Relaxed structures from a DFT study of Br on O's site in Ga2O3 (C2/m)

They can include metastable forms and reference structures, such as a clean host or a free molecule. Learned potentials proposed many of the starting structures, and made any amorphous part.

A periodic cell (BrGa68O101, charge +1), relaxed in HSE06:
170
Lattice="-3.3664 -4.563 -11.2802 -1.3865 -12.168 5.6401 -10.8923 6.084 -5.6401" pbc="T T T"
Ga -13.554 1.528 -15.263
O -13.098 -4.569 -13.484
O -13.124 -1.516 -13.487
O -13.118 1.519 -13.485
Ga -10.207 -3.064 -12.927
Ga -10.211 -0.019 -12.934
O -9.217 -4.601 -12.641
O -9.221 -1.542 -12.641
Ga -13.456 -6.079 -12.32
Ga -13.448 -3.035 -12.341
Ga -13.453 0.001 -12.326
O -5.392 -4.569 -11.674
O -11.574 -3.034 -11.653
O -11.531 -6.081 -11.645
O -11.558 -0.005 -11.644
O -7.438 -6.085 -11.073
O -13.613 -7.596 -10.917
O -13.62 -4.573 -10.919
O -7.464 -3.068 -10.914
O -13.612 -1.518 -10.92
Ga -9.058 -6.085 -10.259
Ga -5.516 -6.086 -10.269
Ga -5.558 -3.038 -10.255
Ga -11.704 -10.658 -10.231
Ga -11.776 -7.634 -10.228
Ga -11.779 -4.535 -10.232
Ga -11.719 -1.513 -10.24
Ga -11.723 1.518 -10.239
O -9.863 -7.663 -9.968
O -9.867 -4.508 -9.97
O -3.624 -6.082 -9.94
O -9.802 -1.528 -9.9
O -9.814 1.511 -9.907
Ga -8.793 -9.131 -9.597
Ga -8.799 -3.04 -9.605
Ga -8.82 -0.003 -9.625
O -12.049 -12.174 -9.068
O -12.068 -9.145 -9.066
O -5.817 -7.616 -9.1
O -12.038 -6.085 -9.082
O -5.82 -4.554 -9.105
O -12.077 -3.026 -9.071
O -5.913 -1.527 -9.082
O -12.063 0.002 -9.077
O -12.039 3.046 -9.089
Br -7.995 -6.087 -8.106
O -8.343 0.032 -7.857
O -8.348 -12.208 -7.848
O -8.381 -9.169 -7.805
O -8.384 -3.005 -7.815
Ga -5.459 -13.695 -7.302
Ga -5.465 -10.656 -7.297
Ga -11.594 -9.15 -7.3
Ga -5.446 -7.621 -7.29
Ga -11.585 -6.087 -7.309
Ga -5.442 -4.546 -7.299
Ga -11.605 -3.022 -7.303
Ga -5.453 -1.512 -7.31
Ga -11.602 0.011 -7.303
Ga -11.574 3.048 -7.317
O -4.472 -12.174 -7.013
O -10.605 -10.668 -6.998
O -4.469 -9.142 -7
O -10.593 -7.617 -7.021
O -4.487 -6.083 -6.992
O -10.6 -4.553 -7.024
O -4.461 -3.028 -7.006
O -10.611 -1.507 -7.004
O -10.6 1.524 -7.022
O -10.583 4.564 -7.031
Ga -8.697 -13.718 -6.679
Ga -8.689 -10.719 -6.687
Ga -2.541 -3.038 -6.702
Ga -8.692 -1.455 -6.698
Ga -8.691 1.537 -6.676
Ga -8.759 -7.78 -6.493
Ga -8.768 -4.394 -6.504
O -6.802 -13.705 -6.008
O -6.807 -10.662 -5.995
O -12.934 -9.13 -6.011
O -6.803 -7.65 -5.967
O -12.921 -6.082 -6.015
O -6.801 -4.52 -5.977
O -6.8 -1.512 -6.017
O -6.792 1.523 -5.999
O -8.856 -12.186 -5.276
O -8.861 -6.081 -5.285
O -2.714 -4.56 -5.284
O -2.694 -1.516 -5.308
O -8.852 0.012 -5.288
O -8.841 3.039 -5.269
O -8.866 -9.18 -5.203
O -8.871 -2.993 -5.218
Ga -6.964 -12.174 -4.589
Ga -6.934 -9.143 -4.554
Ga -13.093 -7.605 -4.609
Ga -6.951 -6.083 -4.565
Ga -6.93 -3.031 -4.594
Ga -6.951 0.019 -4.622
Ga -6.959 3.039 -4.579
O -5.031 -15.205 -4.291
O -5.053 -12.167 -4.273
O -5.035 -9.125 -4.254
O -11.172 -7.609 -4.289
O -5.047 -6.087 -4.265
O -11.172 -4.559 -4.284
O -5.036 -3.038 -4.267
O -11.198 -1.508 -4.261
O -5.045 0.002 -4.279
O -11.17 1.511 -4.284
Ga -4.068 -13.684 -3.982
Ga -4.067 -10.652 -3.973
Ga -4.047 -7.603 -3.971
Ga -10.206 -6.085 -3.962
Ga -4.056 -4.567 -3.994
Ga -4.043 -1.515 -4.035
Ga -10.188 -0.001 -3.981
Ga -10.195 3.035 -3.984
Ga -10.236 -9.143 -3.929
Ga -10.234 -3.024 -3.934
O -7.321 -1.508 -3.484
O -7.287 -10.656 -3.423
O -7.302 -7.602 -3.422
O -7.29 -4.55 -3.424
O -7.291 1.51 -3.426
O -3.547 -1.524 -2.283
O -3.585 -13.686 -2.218
O -3.588 -10.645 -2.208
O -9.729 -9.119 -2.183
O -3.6 -7.598 -2.196
O -9.73 -6.085 -2.203
O -3.6 -4.574 -2.218
O -9.726 -3.034 -2.185
O -3.597 1.518 -2.226
Ga -6.893 -1.518 -1.737
Ga -6.831 -10.645 -1.649
Ga -6.836 -7.597 -1.647
Ga -6.837 -4.547 -1.642
O -5.843 -12.167 -1.373
O -5.847 -9.12 -1.371
O -5.852 -6.07 -1.36
O -11.978 -4.559 -1.388
O -5.853 -3.003 -1.365
Ga -3.925 -12.167 -1.06
Ga -3.889 -3.04 -1.125
Ga -3.887 -0.012 -1.129
Ga -3.934 -9.123 -1.049
Ga -10.066 -7.598 -1.027
Ga -3.943 -6.082 -1.034
Ga -10.073 -4.57 -1.045
O -2.044 -9.122 -0.362
O -8.178 -7.602 -0.351
O -2.051 -6.074 -0.362
O -8.198 -4.571 -0.366
O -2.029 -3.036 -0.389
O -4.092 -10.648 0.354
O -4.1 -7.603 0.367
O -10.23 -6.083 0.362
O -4.097 -4.54 0.371
Ga -2.204 -10.644 1.035
Ga -2.194 -4.573 1.034
Ga -2.218 -7.601 1.053
O -6.434 -9.128 1.365
O -6.425 -6.083 1.387
Ga -5.442 -10.644 1.637
Ga -5.446 -7.611 1.659
O -2.524 -12.167 2.187
O -2.537 -9.131 2.201
O -2.56 -6.081 2.209
Ga -2.061 -12.169 3.96

A periodic cell (BrGa68O101, charge +1), relaxed in DD-r2SCAN (26.5% exact exchange):
170
Lattice="-3.3153 -4.5262 -11.2031 -1.3831 -12.0698 5.6015 -10.7797 6.0349 -5.6015" pbc="T T T"
Ga -13.395 1.515 -15.156
O -12.941 -4.533 -13.387
O -12.97 -1.504 -13.393
O -12.964 1.506 -13.39
Ga -10.092 -3.04 -12.834
Ga -10.097 -0.02 -12.843
O -9.107 -4.568 -12.55
O -9.11 -1.53 -12.554
Ga -13.297 -3.01 -12.253
Ga -13.306 -6.03 -12.23
Ga -13.304 0 -12.239
O -11.395 -6.032 -11.556
O -5.318 -4.531 -11.588
O -11.442 -3.009 -11.567
O -11.427 -0.005 -11.558
O -7.348 -6.037 -10.992
O -13.468 -7.533 -10.843
O -13.475 -4.537 -10.844
O -7.377 -3.045 -10.84
O -13.468 -1.506 -10.846
Ga -11.577 -10.572 -10.159
Ga -11.649 -7.575 -10.154
Ga -8.966 -6.036 -10.204
Ga -5.451 -6.038 -10.194
Ga -11.653 -4.497 -10.157
Ga -5.487 -3.015 -10.183
Ga -11.592 -1.5 -10.167
Ga -11.597 1.505 -10.166
O -9.756 -7.605 -9.898
O -3.575 -6.033 -9.869
O -9.76 -4.468 -9.899
O -9.695 -1.516 -9.827
O -9.707 1.498 -9.833
Ga -8.715 -0.004 -9.555
Ga -8.688 -9.057 -9.527
Ga -8.694 -3.016 -9.535
O -11.928 -12.076 -9.002
O -11.949 -9.073 -9
O -5.747 -7.557 -9.033
O -11.916 -6.036 -9.016
O -5.75 -4.515 -9.038
O -11.958 -3 -9.005
O -5.849 -1.516 -9.016
O -11.942 0.002 -9.011
O -11.918 3.021 -9.023
Br -7.918 -6.038 -8.056
O -8.248 -12.109 -7.791
O -8.284 -2.981 -7.758
O -8.242 0.031 -7.8
O -8.281 -9.095 -7.748
Ga -11.468 -6.038 -7.255
Ga -5.393 -1.499 -7.258
Ga -11.485 0.011 -7.251
Ga -11.456 3.024 -7.264
Ga -5.4 -13.584 -7.249
Ga -5.406 -10.571 -7.245
Ga -11.478 -9.077 -7.247
Ga -5.385 -7.561 -7.236
Ga -5.38 -4.508 -7.245
Ga -11.489 -2.997 -7.25
O -4.415 -12.076 -6.964
O -10.482 -7.557 -6.969
O -10.489 -4.515 -6.973
O -4.403 -3.002 -6.955
O -10.497 -1.495 -6.955
O -10.485 1.512 -6.974
O -10.467 4.527 -6.984
O -10.491 -10.582 -6.949
O -4.411 -9.07 -6.95
O -4.431 -6.034 -6.942
Ga -2.504 -3.013 -6.652
Ga -8.602 -13.607 -6.63
Ga -8.595 -10.632 -6.636
Ga -8.597 -1.444 -6.647
Ga -8.595 1.524 -6.627
Ga -8.672 -4.361 -6.459
Ga -8.664 -7.716 -6.448
O -6.725 -13.594 -5.96
O -12.8 -9.056 -5.962
O -12.787 -6.032 -5.966
O -6.723 -1.5 -5.969
O -6.715 1.511 -5.951
O -6.729 -10.576 -5.946
O -6.727 -7.588 -5.922
O -6.725 -4.484 -5.931
O -2.662 -1.503 -5.271
O -8.761 0.013 -5.252
O -8.765 -12.09 -5.239
O -8.776 -9.109 -5.169
O -8.769 -6.032 -5.25
O -2.683 -4.523 -5.248
O -8.781 -2.967 -5.184
O -8.75 3.014 -5.233
Ga -6.892 -12.077 -4.554
Ga -12.963 -7.543 -4.573
Ga -6.86 -3.006 -4.561
Ga -6.878 0.02 -4.588
Ga -6.864 -9.07 -4.52
Ga -6.88 -6.034 -4.532
Ga -6.888 3.014 -4.545
O -4.976 -15.081 -4.258
O -11.061 -7.548 -4.253
O -5 -12.069 -4.237
O -4.983 -9.051 -4.219
O -4.995 -6.038 -4.231
O -11.06 -4.522 -4.247
O -4.984 -3.014 -4.23
O -11.086 -1.496 -4.224
O -4.992 0.002 -4.243
O -11.057 1.497 -4.249
Ga -4.017 -13.573 -3.95
Ga -4.006 -4.531 -3.963
Ga -3.994 -1.503 -4.003
Ga -10.087 3.011 -3.954
Ga -4.018 -10.565 -3.943
Ga -10.127 -9.071 -3.898
Ga -3.997 -7.541 -3.941
Ga -10.097 -6.036 -3.932
Ga -10.124 -2.999 -3.903
Ga -10.078 -0.002 -3.949
O -7.256 -1.495 -3.46
O -7.22 -10.572 -3.395
O -7.236 -7.541 -3.396
O -7.223 -4.512 -3.397
O -7.223 1.497 -3.398
O -3.504 -1.512 -2.262
O -3.539 -13.575 -2.2
O -3.542 -10.559 -2.19
O -9.624 -9.045 -2.165
O -3.554 -7.536 -2.178
O -9.625 -6.036 -2.186
O -3.556 -4.538 -2.2
O -9.619 -3.008 -2.167
O -3.553 1.506 -2.207
Ga -6.834 -1.506 -1.727
Ga -6.768 -10.559 -1.635
Ga -6.774 -7.535 -1.633
Ga -6.773 -4.509 -1.627
O -5.782 -12.068 -1.362
O -5.788 -9.046 -1.361
O -5.793 -6.021 -1.351
O -11.858 -4.522 -1.378
O -5.794 -2.976 -1.352
Ga -3.848 -3.017 -1.111
Ga -3.846 -0.011 -1.115
Ga -3.884 -12.068 -1.048
Ga -3.894 -9.05 -1.038
Ga -9.966 -7.538 -1.017
Ga -3.902 -6.033 -1.023
Ga -9.973 -4.534 -1.035
O -2.023 -9.048 -0.352
O -2.029 -6.026 -0.353
O -8.117 -4.534 -0.357
O -2.006 -3.014 -0.379
O -8.097 -7.541 -0.342
O -4.056 -10.562 0.351
O -4.065 -7.541 0.364
O -10.136 -6.034 0.359
O -4.062 -4.502 0.368
Ga -2.186 -10.558 1.032
Ga -2.2 -7.539 1.049
Ga -2.174 -4.536 1.029
O -6.377 -9.054 1.362
O -6.369 -6.033 1.383
Ga -5.389 -10.558 1.63
Ga -5.392 -7.549 1.652
O -2.511 -12.068 2.177
O -2.526 -9.057 2.19
O -2.547 -6.032 2.197
Ga -2.052 -12.07 3.936

A periodic cell (BrGa68O101, charge +1), relaxed in r2SCAN:
170
Lattice="-3.3555 -4.5596 -11.2827 -1.3864 -12.1589 5.6413 -10.8701 6.0794 -5.6413" pbc="T T T"
Ga -13.517 1.527 -15.261
O -13.049 -4.567 -13.482
O -13.078 -1.515 -13.487
O -13.072 1.517 -13.485
Ga -10.187 -3.062 -12.929
Ga -10.192 -0.02 -12.937
O -9.193 -4.599 -12.642
O -9.197 -1.541 -12.645
Ga -13.425 -6.075 -12.32
Ga -13.416 -3.033 -12.341
Ga -13.423 0 -12.327
O -5.373 -4.565 -11.668
O -11.499 -6.077 -11.635
O -11.545 -3.031 -11.647
O -11.529 -0.005 -11.638
O -7.419 -6.081 -11.072
O -13.587 -7.589 -10.923
O -13.594 -4.57 -10.924
O -7.448 -3.068 -10.919
O -13.587 -1.517 -10.925
Ga -9.049 -6.08 -10.273
Ga -5.502 -6.082 -10.266
Ga -5.542 -3.036 -10.254
Ga -11.68 -10.65 -10.23
Ga -11.753 -7.63 -10.225
Ga -11.757 -4.53 -10.228
Ga -11.694 -1.511 -10.239
Ga -11.699 1.516 -10.238
O -9.846 -7.661 -9.961
O -9.85 -4.501 -9.962
O -3.613 -6.078 -9.937
O -9.783 -1.527 -9.894
O -9.794 1.509 -9.901
Ga -8.767 -9.124 -9.594
Ga -8.773 -3.037 -9.602
Ga -8.795 -0.004 -9.62
O -12.041 -12.165 -9.067
O -12.062 -9.14 -9.065
O -5.809 -7.613 -9.098
O -12.031 -6.08 -9.08
O -5.812 -4.549 -9.103
O -12.071 -3.022 -9.069
O -5.916 -1.527 -9.081
O -12.055 0.002 -9.076
O -12.031 3.043 -9.088
Br -7.986 -6.083 -8.113
O -8.306 0.031 -7.855
O -8.312 -12.198 -7.845
O -8.346 -9.162 -7.803
O -8.349 -3.004 -7.813
Ga -5.451 -13.685 -7.303
Ga -5.457 -10.65 -7.299
Ga -11.576 -9.144 -7.301
Ga -5.435 -7.617 -7.289
Ga -11.567 -6.083 -7.309
Ga -5.431 -4.541 -7.298
Ga -11.587 -3.019 -7.304
Ga -5.444 -1.51 -7.311
Ga -11.583 0.012 -7.305
Ga -11.554 3.046 -7.319
O -4.458 -12.165 -7.016
O -10.581 -10.661 -7.001
O -4.455 -9.137 -7.001
O -10.573 -7.613 -7.023
O -4.474 -6.079 -6.993
O -10.58 -4.548 -7.026
O -4.447 -3.023 -7.006
O -10.587 -1.505 -7.007
O -10.575 1.523 -7.026
O -10.557 4.56 -7.036
Ga -8.677 -13.707 -6.678
Ga -8.67 -10.709 -6.685
Ga -2.532 -3.035 -6.7
Ga -8.672 -1.456 -6.696
Ga -8.67 1.535 -6.675
Ga -8.741 -7.77 -6.496
Ga -8.749 -4.396 -6.507
O -6.784 -13.694 -5.999
O -6.788 -10.654 -5.986
O -12.906 -9.123 -6.002
O -6.785 -7.643 -5.961
O -12.893 -6.077 -6.006
O -6.784 -4.518 -5.97
O -6.781 -1.511 -6.008
O -6.774 1.523 -5.991
O -8.84 -12.179 -5.279
O -8.845 -6.077 -5.288
O -2.711 -4.556 -5.288
O -2.69 -1.515 -5.311
O -8.835 0.012 -5.291
O -8.825 3.036 -5.273
O -8.851 -9.177 -5.209
O -8.855 -2.988 -5.224
Ga -6.951 -12.165 -4.586
Ga -6.922 -9.136 -4.552
Ga -13.069 -7.599 -4.605
Ga -6.938 -6.078 -4.564
Ga -6.919 -3.029 -4.591
Ga -6.937 0.019 -4.619
Ga -6.946 3.036 -4.577
O -5.019 -15.193 -4.286
O -5.044 -12.158 -4.265
O -11.152 -7.604 -4.282
O -5.038 -6.083 -4.258
O -11.152 -4.556 -4.277
O -5.028 -3.036 -4.257
O -11.177 -1.507 -4.253
O -5.036 0.002 -4.269
O -11.148 1.508 -4.278
O -5.026 -9.117 -4.248
Ga -4.053 -13.673 -3.976
Ga -4.054 -10.643 -3.968
Ga -4.032 -7.597 -3.966
Ga -10.181 -6.081 -3.956
Ga -4.042 -4.564 -3.989
Ga -4.03 -1.514 -4.029
Ga -10.161 -0.002 -3.975
Ga -10.169 3.032 -3.98
Ga -10.211 -9.137 -3.924
Ga -10.208 -3.022 -3.929
O -7.325 -1.507 -3.482
O -7.29 -10.649 -3.42
O -7.305 -7.597 -3.42
O -7.292 -4.546 -3.422
O -7.293 1.508 -3.423
O -3.523 -1.523 -2.278
O -3.56 -13.675 -2.215
O -3.563 -10.637 -2.205
O -9.691 -9.113 -2.181
O -3.575 -7.592 -2.193
O -9.693 -6.081 -2.2
O -3.575 -4.572 -2.215
O -9.688 -3.031 -2.183
O -3.573 1.518 -2.223
Ga -6.886 -1.517 -1.737
Ga -6.822 -10.636 -1.649
Ga -6.828 -7.59 -1.647
Ga -6.829 -4.542 -1.642
O -5.829 -12.157 -1.373
O -5.834 -9.113 -1.373
O -5.839 -6.065 -1.362
O -11.952 -4.555 -1.391
O -5.84 -3 -1.364
Ga -3.916 -12.157 -1.057
Ga -3.879 -3.039 -1.121
Ga -3.876 -0.011 -1.125
Ga -3.926 -9.116 -1.046
Ga -10.045 -7.594 -1.025
Ga -3.934 -6.077 -1.031
Ga -10.052 -4.567 -1.043
O -2.038 -9.115 -0.352
O -2.044 -6.071 -0.353
O -8.18 -4.568 -0.357
O -2.02 -3.036 -0.38
O -8.159 -7.597 -0.343
O -4.088 -10.64 0.352
O -4.096 -7.597 0.364
O -10.215 -6.079 0.359
O -4.092 -4.535 0.368
Ga -2.201 -10.636 1.04
Ga -2.189 -4.57 1.037
Ga -2.215 -7.595 1.057
O -6.424 -9.121 1.375
O -6.416 -6.078 1.395
Ga -5.428 -10.636 1.644
Ga -5.432 -7.604 1.667
O -2.537 -12.157 2.192
O -2.552 -9.124 2.205
O -2.573 -6.076 2.212
Ga -2.062 -12.16 3.961
